Relaxed structures from a DFT study of a Ga dangling bond (backed by three N) near the interface of SiO2 on the polar faces of Al0.25Ga0.75N

They can include metastable forms and reference structures, such as a clean host or a free molecule. Learned potentials proposed many of the starting structures, and made any amorphous part.

A reaction's end (Al20ClGa59H5N75O73Si33), relaxed in r2SCAN:
266
Lattice="11.4786 0 0 -0.4415 11.4701 0 0.8757 -0.6175 24.9292" pbc="T T T"
N 2.284 8.839 0.443
N 8.475 7.181 0.491
N 4.608 11.06 0.571
N 9.385 4.157 0.673
N 6.226 4.894 0.741
N 3.285 5.718 0.705
N 0.145 6.445 0.69
N 5.407 7.933 0.672
N 1.02 3.392 0.839
N 10.732 9.557 0.837
N 7.763 10.328 0.831
N 1.855 0.409 0.873
N 10.356 1.134 0.922
N 7.205 1.904 0.86
N 4.117 2.696 0.949
Ga 8.015 5.407 1.248
Ga 10.274 7.706 1.225
Ga 4.081 9.299 1.206
Ga 6.771 0.083 1.34
Ga 3.729 0.845 1.293
Ga 11.139 4.697 1.324
Ga 1.907 7.027 1.255
Ga 7.2 8.519 1.301
Al 1.03 10.058 1.274
Ga 8.993 2.391 1.396
Ga 2.772 3.975 1.415
Al 5.006 6.176 1.369
Al 9.465 10.853 1.422
Al 0.575 1.656 1.454
Ga 5.894 3.17 1.497
N 8.016 5.442 3.235
N 1.961 6.998 3.245
N 10.257 7.708 3.202
N 7.143 8.479 3.249
N 4.096 9.217 3.211
N 1.086 9.967 3.189
N 6.758 0.08 3.29
N 3.716 0.846 3.271
N 0.611 1.639 3.316
N 8.953 2.399 3.339
N 11.154 4.681 3.27
N 4.994 6.212 3.274
N 9.425 10.786 3.294
N 5.894 3.2 3.41
N 2.796 3.989 3.35
Ga 10.761 9.49 3.843
Ga 1.939 0.316 3.852
Ga 10.304 1.115 3.911
Ga 4.107 2.643 3.94
Ga 1.02 3.433 3.932
Ga 9.375 4.203 3.911
Al 6.305 4.967 3.921
Al 3.252 5.735 3.903
Ga 0.15 6.47 3.859
Ga 8.495 7.214 3.885
Al 5.411 7.98 3.864
Al 2.373 8.745 3.866
Ga 7.643 10.267 3.908
Ga 4.56 11.01 3.909
Ga 7.19 1.862 3.962
N 1.931 0.315 5.794
N 10.297 1.098 5.842
N 6.312 4.956 5.822
N 3.227 5.729 5.812
N 0.174 6.43 5.835
N 8.499 7.23 5.839
N 5.406 8.009 5.781
N 2.402 8.708 5.791
N 10.751 9.491 5.788
N 7.169 1.817 5.899
N 4.101 2.63 5.886
N 0.987 3.435 5.865
N 9.425 4.204 5.856
N 7.603 10.295 5.865
N 4.588 10.987 5.876
Ga 0.606 1.602 6.418
Ga 8.959 2.388 6.435
Al 11.164 4.677 6.438
Al 1.916 6.955 6.403
Ga 10.283 7.717 6.432
Ga 1.044 9.998 6.404
Ga 9.41 10.765 6.43
Al 6.749 0.065 6.494
Ga 3.689 0.814 6.467
Ga 5.885 3.168 6.494
Ga 2.772 3.934 6.461
Ga 8.067 5.449 6.519
Ga 5.003 6.232 6.504
Ga 7.165 8.498 6.506
Al 4.133 9.238 6.451
N 0.647 1.548 8.344
N 8.952 2.375 8.347
N 11.159 4.631 8.325
N 1.922 6.912 8.308
N 1.056 10.031 8.348
N 6.745 0.074 8.397
N 3.658 0.846 8.422
N 2.804 3.878 8.425
N 10.254 7.721 8.372
N 4.174 9.209 8.369
N 9.425 10.751 8.365
N 5.855 3.201 8.456
N 8.022 5.424 8.477
N 5.051 6.226 8.516
N 7.128 8.475 8.479
Ga 10.31 1.105 8.909
Al 4.123 2.614 8.944
Ga 0.101 6.429 8.919
Ga 2.373 8.718 8.885
Al 1.92 0.304 8.974
Ga 7.205 1.872 9.034
Ga 0.986 3.336 8.995
Ga 9.393 4.135 9.029
Ga 3.269 5.664 9.014
Ga 10.765 9.489 8.999
Ga 7.66 10.274 9.049
Al 6.315 4.926 9.149
Ga 8.497 7.223 9.114
Ga 4.543 11.02 9.068
Al 5.421 7.996 9.17
N 10.334 1.171 10.78
N 4.103 2.633 10.807
N 0.135 6.437 10.838
N 2.367 8.6 10.81
N 1.903 0.248 10.859
N 7.266 1.875 10.974
N 0.959 3.243 10.971
N 9.418 4.068 10.953
N 10.816 9.487 10.958
N 7.744 10.31 10.987
N 6.322 4.914 11.112
N 3.195 5.648 11.092
N 8.513 7.231 11.059
N 4.492 11.005 11.073
Al 1.848 6.893 11.199
N 5.348 8.062 11.161
Ga 2.724 3.796 11.361
Ga 9.572 10.872 11.449
Ga 11.183 4.638 11.512
Ga 1.138 9.94 11.481
Ga 6.784 0.099 11.607
Ga 3.637 0.914 11.551
Al 0.56 1.386 11.636
Al 9.036 2.306 11.558
Ga 5.863 3.06 11.606
Ga 8.175 5.396 11.689
Ga 10.314 7.716 11.707
Al 3.917 9.285 11.666
Ga 5.013 6.207 11.838
Ga 7.238 8.562 11.758
O 11.222 0.205 12.938
O 5.297 2.157 13.119
O 2.621 9.582 13.075
O 9.305 1.939 13.242
O 11.514 5.126 13.236
H 10.577 7.857 13.213
Cl 2.266 1.793 13.303
O 6.883 -0.12 13.372
O 8.83 5.331 13.375
O 7.458 8.892 13.546
O 5.007 6.068 13.664
Si 10.15 0.832 14.06
Si 10.217 5.264 14.187
Si 7.326 10.342 14.256
O 8.812 11.019 14.504
Si 5.396 2.495 14.693
Si 2.98 9.419 14.698
O 6.607 3.584 14.794
O 3.718 7.999 14.815
O 3.986 10.649 14.885
Si 4.293 6.502 15.048
O 3.965 3.11 15.14
O 10.264 3.985 15.173
O 10.275 6.557 15.199
O 10.989 1.486 15.284
O 3.005 5.514 15.315
O 5.736 1.259 15.684
O 1.316 3.409 15.684
O 6.51 10.307 15.667
O 1.806 9.474 15.8
Si 5.58 -0.335 15.91
Si 11.248 2.968 15.922
Si 2.822 3.988 15.857
O 7.94 5.626 15.956
Si 7.312 4.125 16.135
Si 9.118 6.715 16.306
O 5.224 6.549 16.405
O 8.713 8.293 16.464
O 8.31 3.002 16.726
O 10.928 9.754 16.678
O 6.131 4.266 17.247
Si 0.96 9.445 17.188
Si 9.471 9.45 17.323
O 3.122 3.923 17.421
O 4.592 10.763 17.38
O 10.792 2.969 17.495
O 8.573 10.779 17.57
Si 5.746 5.755 17.751
O 9.642 6.282 17.779
Si 9.25 2.948 18.049
O 1.057 8.006 17.968
O 1.458 10.602 18.24
O 7.082 6.288 18.548
Si 3.223 4.707 18.808
O 4.541 5.66 18.821
O 9.834 8.945 18.829
Si 5.317 -0.323 18.921
Si 8.462 0.074 18.911
O 8.987 1.595 18.874
Si 8.605 5.798 18.932
O 6.876 0.027 19.033
O 8.816 4.187 19.017
O 1.922 5.647 18.98
O 4.502 1.045 19.225
Si 1.435 7.149 19.311
Si 1.661 -0.313 19.763
O 4.458 9.86 19.833
O 3.352 3.523 19.885
O 2.063 1.242 19.984
O 2.673 7.903 20.019
O 11.154 10.912 20.144
Si 3.53 1.946 20.16
Si 9.921 9.87 20.163
O 8.599 10.785 20.229
O 9.024 6.474 20.33
O 11.666 6.949 20.345
Si 3.282 9.21 20.743
O 2.115 10.331 20.83
Si 10.26 7.168 21.103
O 10.055 8.762 21.316
O 4.234 1.951 21.613
O 5.791 -0.2 22.061
O 3.649 8.752 22.268
Si 5.213 1.182 22.619
O 10.161 6.509 22.616
O 6.152 8.649 23.14
O 5.36 4.226 23.203
O 1.58 7.305 23.211
O 11.48 4.268 23.271
O 2.751 4.702 23.331
O 10.186 1.917 23.369
O 6.408 1.958 23.402
O 8.775 4.113 23.364
O 7.402 6.268 23.384
O 1.545 0.884 23.494
O 4.666 6.631 23.526
Ga 6.002 10.389 23.496
O 8.19 -0.549 23.552
O 8.723 8.343 23.557
Si 2.694 8.392 23.552
O 10.326 10.359 23.615
Ga 7.013 3.737 23.724
Ga 1.184 5.573 23.662
Si 8.958 6.761 23.681
O 1.947 9.852 23.693
O 4.132 0.596 23.761
Si 10.2 3.463 23.783
Si 4.2 5.09 23.829
Si 6.145 7.247 23.821
Ga 11.275 0.6 23.871
Si 2.694 -0.068 24.043
Si 8.849 9.87 23.989
H 1.926 2.759 24.742
H 11.557 9.033 24.745
H 8.04 1.26 24.764
H 5.106 2.128 24.867

A reaction's end (Al20ClGa59H6N75O73Si33, net moment 1 μB), relaxed in HSE06:
267
Lattice="11.4786 0 0 -0.4415 11.4701 0 0.8757 -0.6175 24.9292" pbc="T T T"
N 8.487 7.181 0.499
N 2.298 8.837 0.459
N 4.621 11.062 0.598
N 9.398 4.158 0.692
N 3.291 5.714 0.73
N 0.158 6.445 0.716
N 5.417 7.933 0.702
N 6.234 4.891 0.752
N 1.877 0.41 0.876
N 10.369 1.134 0.939
N 7.22 1.905 0.877
N 1.03 3.391 0.859
N 10.753 9.564 0.853
N 7.781 10.322 0.855
N 4.129 2.692 0.959
Ga 10.29 7.713 1.24
Ga 4.09 9.301 1.228
Ga 3.742 0.846 1.32
Ga 11.151 4.698 1.346
Ga 8.023 5.407 1.256
Ga 1.918 7.032 1.276
Ga 7.214 8.514 1.318
Al 1.05 10.062 1.292
Ga 6.79 0.085 1.359
Ga 9.009 2.394 1.414
Ga 2.784 3.971 1.433
Al 5.015 6.172 1.384
Al 9.484 10.855 1.443
Al 0.59 1.653 1.465
Ga 5.904 3.17 1.508
N 8.033 5.454 3.243
N 10.272 7.724 3.217
N 4.104 9.23 3.226
N 1.1 9.985 3.207
N 6.772 0.091 3.307
N 3.725 0.857 3.291
N 0.625 1.647 3.326
N 11.168 4.694 3.289
N 5.004 6.222 3.282
N 1.97 7.016 3.26
N 7.157 8.488 3.263
N 9.442 10.797 3.315
N 8.972 2.409 3.355
N 5.907 3.209 3.417
N 2.806 4.001 3.365
Ga 1.948 0.33 3.879
Ga 10.323 1.127 3.931
Ga 4.119 2.658 3.949
Ga 1.028 3.44 3.948
Ga 9.39 4.215 3.926
Al 6.318 4.98 3.922
Al 3.26 5.753 3.911
Ga 0.162 6.485 3.877
Ga 8.511 7.226 3.896
Al 5.42 7.992 3.868
Al 2.382 8.762 3.887
Ga 10.78 9.504 3.865
Ga 7.658 10.278 3.919
Ga 4.572 11.023 3.922
Ga 7.208 1.876 3.97
N 1.937 0.344 5.823
N 6.325 4.98 5.815
N 3.232 5.761 5.812
N 0.185 6.458 5.85
N 8.522 7.254 5.847
N 5.414 8.032 5.778
N 2.403 8.744 5.812
N 10.774 9.518 5.812
N 10.319 1.117 5.865
N 7.19 1.843 5.903
N 4.111 2.654 5.886
N 0.994 3.449 5.877
N 9.441 4.221 5.871
N 7.622 10.315 5.874
N 4.596 11.012 5.885
Al 1.927 6.987 6.421
Ga 9.43 10.785 6.447
Al 6.763 0.091 6.482
Ga 3.697 0.844 6.477
Ga 0.617 1.628 6.47
Ga 8.981 2.404 6.451
Ga 5.895 3.193 6.48
Ga 2.779 3.965 6.454
Al 11.184 4.702 6.452
Ga 8.08 5.472 6.511
Ga 5.009 6.254 6.498
Ga 10.303 7.75 6.458
Ga 7.173 8.514 6.495
Al 4.142 9.259 6.451
Ga 1.055 10.037 6.453
N 11.187 4.674 8.335
N 1.931 6.965 8.322
N 6.758 0.112 8.377
N 3.671 0.888 8.43
N 0.651 1.585 8.413
N 8.977 2.393 8.368
N 5.865 3.234 8.429
N 2.81 3.926 8.389
N 10.278 7.779 8.404
N 4.179 9.236 8.365
N 1.067 10.098 8.416
N 9.437 10.773 8.384
N 8.039 5.455 8.46
N 5.061 6.252 8.489
N 7.132 8.49 8.459
Al 4.117 2.681 8.929
Ga 0.12 6.47 8.935
Ga 2.381 8.764 8.912
Al 1.955 0.373 9.043
Ga 10.309 1.11 8.961
Ga 7.206 1.916 9.009
Ga 1.036 3.397 9.036
Ga 9.418 4.174 9.007
Ga 3.278 5.689 9.03
Ga 7.655 10.29 9
Ga 4.558 11.046 9.024
Al 6.324 4.957 9.117
Ga 8.513 7.253 9.098
Al 5.423 8.011 9.15
Ga 10.78 9.545 9.072
N 4.096 2.722 10.764
N 2.357 8.691 10.844
N 10.296 1.127 10.863
N 9.434 4.119 10.916
N 0.158 6.496 10.859
N 7.69 10.304 10.92
N 1.985 0.392 10.991
N 7.255 1.921 10.953
N 0.988 3.314 10.99
N 3.211 5.73 11.02
N 8.532 7.264 11.037
N 4.525 11.023 11.015
N 6.326 4.934 11.065
N 5.346 8.077 11.146
N 10.829 9.591 11.072
Al 1.88 6.957 11.176
Ga 6.786 0.126 11.512
Ga 3.793 1.004 11.493
Al 0.545 1.543 11.546
Al 9.018 2.381 11.526
Ga 11.196 4.683 11.516
Ga 9.433 10.844 11.519
Ga 5.826 3.093 11.556
Ga 8.16 5.423 11.635
Al 3.938 9.328 11.648
Ga 1.181 10.055 11.577
Ga 2.759 3.884 11.688
Ga 10.332 7.75 11.726
Ga 7.216 8.558 11.692
Ga 4.989 6.203 11.787
O 5.081 2.014 13.014
O 2.631 9.758 13.091
O 11.681 0.951 13.155
O 9.298 2.165 13.219
H 10.541 7.862 13.246
O 6.92 -0.022 13.285
O 11.379 5.151 13.253
O 8.693 5.325 13.351
O 7.491 8.964 13.463
O 5.051 5.882 13.599
O 9.057 11.078 13.75
Si 10.271 1.117 13.938
Si 7.475 10.46 14.041
Si 10.071 5.278 14.167
O 3.515 7.736 14.354
Si 5.2 2.347 14.61
Si 3.031 9.246 14.631
O 6.448 3.4 14.746
Si 4.207 6.362 14.883
O 4.347 10.113 14.902
O 3.767 2.964 15.032
O 10.097 4.044 15.205
O 2.933 5.389 15.196
O 10.103 6.579 15.166
Cl 2.098 0.545 15.389
O 10.627 1.53 15.456
O 5.489 1.079 15.57
O 1.116 3.404 15.621
O 6.885 10.562 15.561
Si 2.658 3.893 15.752
O 1.971 9.163 15.848
Si 5.332 10.98 15.838
O 7.764 5.595 15.881
Si 11.053 3.025 15.975
Si 7.148 4.076 16.045
O 5.067 6.587 16.28
Si 8.955 6.669 16.28
H 2.913 0.498 16.378
O 8.643 8.264 16.516
O 10.994 9.538 16.647
O 8.142 3.012 16.74
O 5.931 4.276 17.102
Si 1.025 9.216 17.171
O 2.949 3.857 17.32
Si 9.529 9.355 17.336
O 4.858 10.587 17.327
O 10.631 3.093 17.551
Si 5.601 5.772 17.617
O 8.729 10.746 17.592
O 9.468 6.172 17.733
O 1.065 7.8 17.98
Si 9.083 2.971 18.064
O 1.536 10.394 18.198
O 6.923 6.272 18.466
Si 3.165 4.588 18.72
O 4.392 5.648 18.673
O 8.892 1.581 18.843
O 9.884 8.867 18.841
Si 8.547 0.017 18.916
Si 8.431 5.774 18.912
Si 4.995 10.947 18.897
O 6.982 -0.192 19.105
O 4.598 0.844 19.141
O 8.588 4.162 19.062
O 1.859 5.459 19.093
Si 1.401 6.983 19.356
Si 1.76 -0.444 19.696
O 3.495 3.367 19.706
O 2.166 1.117 19.838
O 4.505 9.661 19.778
Si 3.639 1.802 20.039
O 2.623 7.772 20.056
O 11.268 10.8 20.112
Si 10.002 9.811 20.16
O 8.744 10.8 20.239
O 8.906 6.489 20.276
O 11.589 6.824 20.337
Si 3.315 9.07 20.722
O 2.218 10.253 20.786
Si 10.181 7.103 21.068
O 10.069 8.702 21.312
O 4.305 1.865 21.504
O 5.794 -0.253 22.093
O 3.662 8.654 22.258
Si 5.234 1.154 22.595
O 10.075 6.452 22.575
O 5.356 4.209 23.23
O 6.152 8.639 23.183
O 11.473 4.291 23.297
O 1.573 7.309 23.258
O 6.42 1.946 23.368
O 10.216 1.923 23.388
O 8.775 4.092 23.394
O 2.761 4.702 23.355
O 7.394 6.26 23.416
O 1.553 0.87 23.516
Ga 6.021 10.378 23.536
O 8.206 -0.56 23.588
O 4.675 6.618 23.563
O 8.734 8.337 23.574
Si 2.713 8.375 23.564
O 10.337 10.351 23.639
O 4.132 0.643 23.745
Ga 7.014 3.716 23.73
Ga 1.199 5.571 23.691
Si 8.946 6.753 23.694
O 2.019 9.858 23.678
Si 10.208 3.465 23.805
Ga 11.285 0.593 23.89
Si 4.208 5.08 23.859
Si 6.147 7.239 23.858
Si 2.721 -0.063 24.048
Si 8.865 9.859 24.016
H 8.061 1.255 24.783
H 1.935 2.754 24.765
H 11.576 9.046 24.763
H 5.1 2.109 24.875

A reaction's end (Al20ClGa59H6N75O73Si33, net moment 1 μB), relaxed in HSE06:
267
Lattice="11.4786 0 0 -0.4415 11.4701 0 0.8757 -0.6175 24.9292" pbc="T T T"
N 2.271 8.825 0.44
N 8.461 7.175 0.488
N 4.595 11.041 0.566
N 9.368 4.148 0.659
N 6.211 4.882 0.724
N 3.272 5.703 0.687
N 0.132 6.43 0.679
N 5.396 7.92 0.662
N 7.186 1.892 0.849
N 1.004 3.378 0.829
N 10.718 9.542 0.829
N 7.746 10.311 0.827
N 1.838 0.392 0.875
N 10.339 1.127 0.916
N 4.1 2.682 0.942
Ga 7.996 5.397 1.231
Ga 1.894 7.011 1.24
Ga 10.262 7.694 1.215
Ga 4.067 9.282 1.197
Ga 6.757 0.072 1.328
Ga 3.714 0.83 1.281
Ga 11.122 4.683 1.308
Ga 7.183 8.504 1.292
Al 1.013 10.042 1.266
Al 0.558 1.643 1.445
Ga 8.972 2.383 1.378
Ga 2.757 3.963 1.399
Al 4.99 6.161 1.352
Al 9.453 10.841 1.405
Ga 5.875 3.159 1.482
N 7.992 5.43 3.214
N 1.941 6.984 3.223
N 10.236 7.695 3.188
N 7.12 8.465 3.231
N 4.074 9.201 3.195
N 1.066 9.952 3.177
N 6.736 0.07 3.274
N 3.697 0.833 3.256
N 0.592 1.628 3.304
N 8.928 2.39 3.317
N 2.775 3.978 3.331
N 11.131 4.671 3.251
N 4.972 6.197 3.253
N 9.405 10.773 3.276
N 5.871 3.189 3.391
Ga 1.92 0.302 3.831
Ga 0.132 6.459 3.837
Al 5.389 7.963 3.842
Al 2.351 8.727 3.848
Ga 10.741 9.478 3.824
Ga 10.279 1.106 3.879
Ga 7.166 1.853 3.94
Ga 4.086 2.633 3.918
Ga 0.999 3.425 3.911
Ga 9.35 4.193 3.885
Al 6.281 4.954 3.903
Al 3.23 5.723 3.884
Ga 8.47 7.2 3.862
Ga 7.619 10.254 3.879
Ga 4.538 10.996 3.889
N 1.906 0.301 5.771
N 10.265 1.092 5.807
N 0.962 3.429 5.84
N 9.393 4.196 5.825
N 6.28 4.94 5.802
N 3.2 5.716 5.789
N 0.151 6.423 5.806
N 8.471 7.216 5.81
N 5.382 7.987 5.752
N 2.37 8.693 5.769
N 10.726 9.481 5.769
N 7.576 10.278 5.829
N 7.139 1.81 5.873
N 4.075 2.617 5.859
N 4.56 10.97 5.851
Ga 3.664 0.805 6.44
Ga 0.575 1.592 6.373
Ga 8.93 2.381 6.403
Ga 2.751 3.921 6.439
Al 11.133 4.673 6.399
Al 1.893 6.939 6.385
Ga 10.254 7.701 6.397
Al 4.107 9.213 6.411
Ga 1.02 9.988 6.384
Ga 9.378 10.76 6.385
Al 6.726 0.053 6.451
Ga 5.851 3.154 6.477
Ga 8.035 5.438 6.489
Ga 4.97 6.216 6.485
Ga 7.136 8.484 6.472
N 6.726 0.064 8.344
N 0.607 1.545 8.291
N 8.916 2.373 8.314
N 11.112 4.642 8.275
N 1.897 6.895 8.294
N 10.216 7.705 8.332
N 4.142 9.166 8.313
N 1.025 10.025 8.342
N 9.383 10.754 8.314
N 3.633 0.83 8.39
N 5.819 3.186 8.445
N 2.782 3.86 8.392
N 7.982 5.416 8.444
N 7.099 8.459 8.441
N 5.011 6.203 8.49
Al 1.887 0.327 8.924
Ga 10.276 1.105 8.863
Ga 0.949 3.347 8.918
Ga 0.073 6.425 8.887
Ga 2.355 8.698 8.856
Ga 10.699 9.48 8.921
Ga 7.174 1.855 8.99
Al 4.084 2.594 8.952
Ga 9.357 4.135 8.991
Ga 3.235 5.631 9.025
Ga 7.627 10.261 8.998
Ga 4.526 10.974 8.989
Al 6.28 4.922 9.12
Ga 8.462 7.207 9.083
Al 5.394 7.968 9.136
N 10.276 1.177 10.733
N 1.836 0.289 10.825
N 4.071 2.591 10.825
N 0.885 3.275 10.831
N 11.583 6.451 10.804
N 2.317 8.62 10.807
N 7.217 1.851 10.945
N 9.367 4.077 10.915
N 10.723 9.483 10.877
N 7.724 10.29 10.935
N 4.521 10.883 10.927
N 8.482 7.212 11.03
N 6.286 4.907 11.098
N 3.144 5.615 11.099
N 5.339 7.997 11.109
Al 1.817 6.89 11.198
Ga 1.026 9.957 11.222
Ga 2.644 3.726 11.423
Ga 9.53 10.888 11.404
Ga 6.748 0.035 11.514
Ga 3.617 0.747 11.535
Al 8.993 2.316 11.514
Ga 5.829 3.063 11.483
Ga 11.143 4.642 11.456
Al 0.499 1.46 11.576
Ga 8.143 5.39 11.68
Ga 10.278 7.71 11.664
Ga 7.207 8.545 11.708
Al 3.94 9.215 11.658
Ga 4.959 6.187 11.838
O 11.215 0.264 12.884
H 4.764 1.551 13.078
O 9.306 2.006 13.199
O 11.432 5.134 13.186
H 10.537 7.879 13.172
O 2.987 9.253 13.181
O 6.808 -0.09 13.304
O 5.386 2.308 13.277
Cl 1.953 2.353 13.253
O 8.765 5.304 13.385
O 7.417 8.945 13.483
O 4.97 6.15 13.681
Si 10.149 0.888 14.002
Si 10.168 5.258 14.172
Si 7.293 10.397 14.179
O 8.777 11.082 14.394
Si 3.133 9.32 14.802
Si 5.408 2.559 14.926
O 6.583 3.648 14.969
O 3.955 10.684 15.032
Si 4.376 6.471 15.149
O 10.981 1.517 15.248
O 3.921 3.049 15.233
O 10.278 4.009 15.195
O 10.245 6.559 15.176
O 3.928 8.009 15.254
O 3.057 5.502 15.356
O 6.541 10.349 15.622
O 5.773 1.263 15.782
O 1.313 3.456 15.811
O 1.817 9.382 15.76
Si 11.248 2.976 15.936
Si 2.819 4.008 15.938
Si 5.615 -0.345 15.979
O 7.998 5.585 16.067
Si 7.383 4.1 16.29
Si 9.163 6.701 16.354
O 5.348 6.332 16.464
O 8.739 8.269 16.521
O 10.958 9.714 16.707
O 8.38 2.937 16.776
Si 1.006 9.395 17.164
Si 9.508 9.424 17.369
O 10.836 2.931 17.515
O 3.213 3.952 17.475
O 6.27 4.17 17.473
O 4.735 10.735 17.469
O 8.612 10.752 17.632
O 9.72 6.273 17.816
Si 5.835 5.679 17.877
O 1.099 7.977 17.989
Si 9.319 2.908 18.103
O 1.521 10.564 18.197
O 7.164 6.269 18.636
O 9.071 1.568 18.945
Si 3.287 4.704 18.877
O 4.616 5.638 18.931
O 9.872 8.912 18.867
Si 5.411 -0.34 19.009
Si 8.537 0.052 18.984
O 8.903 4.168 19.045
O 1.986 5.638 19.026
Si 8.695 5.779 18.975
O 6.958 0.032 19.153
O 4.575 1.021 19.28
Si 1.491 7.139 19.335
Si 1.723 -0.339 19.712
O 2.107 1.22 19.92
O 3.392 3.497 19.922
O 4.543 9.83 19.892
O 2.731 7.899 20.025
O 11.225 10.88 20.111
Si 3.561 1.918 20.172
Si 9.998 9.842 20.188
O 8.686 10.761 20.29
O 9.115 6.448 20.369
O 11.74 6.928 20.386
Si 3.332 9.199 20.759
O 2.179 10.332 20.794
Si 10.338 7.154 21.143
O 10.155 8.747 21.346
O 4.201 1.919 21.649
O 5.792 -0.202 22.082
O 3.649 8.751 22.295
Si 5.197 1.166 22.642
O 10.195 6.509 22.657
O 6.157 8.633 23.133
O 5.364 4.241 23.175
O 1.585 7.287 23.214
O 11.475 4.249 23.266
O 2.752 4.697 23.316
O 10.182 1.909 23.36
O 6.377 1.96 23.419
O 8.767 4.098 23.351
O 7.409 6.263 23.381
O 1.538 0.867 23.503
O 4.663 6.627 23.523
O 8.721 8.338 23.54
Ga 5.995 10.366 23.501
O 8.178 -0.561 23.563
Si 2.684 8.379 23.562
O 10.312 10.352 23.635
Ga 7.004 3.734 23.71
Ga 1.181 5.554 23.654
Si 8.959 6.761 23.683
O 1.929 9.834 23.699
O 4.124 0.561 23.778
Si 10.19 3.453 23.771
Si 4.198 5.085 23.813
Si 6.146 7.233 23.814
Ga 11.265 0.593 23.867
Si 8.837 9.859 23.992
Si 2.679 -0.09 24.05
H 1.907 2.734 24.735
H 11.546 9.025 24.739
H 8.018 1.245 24.756
H 5.097 2.111 24.862
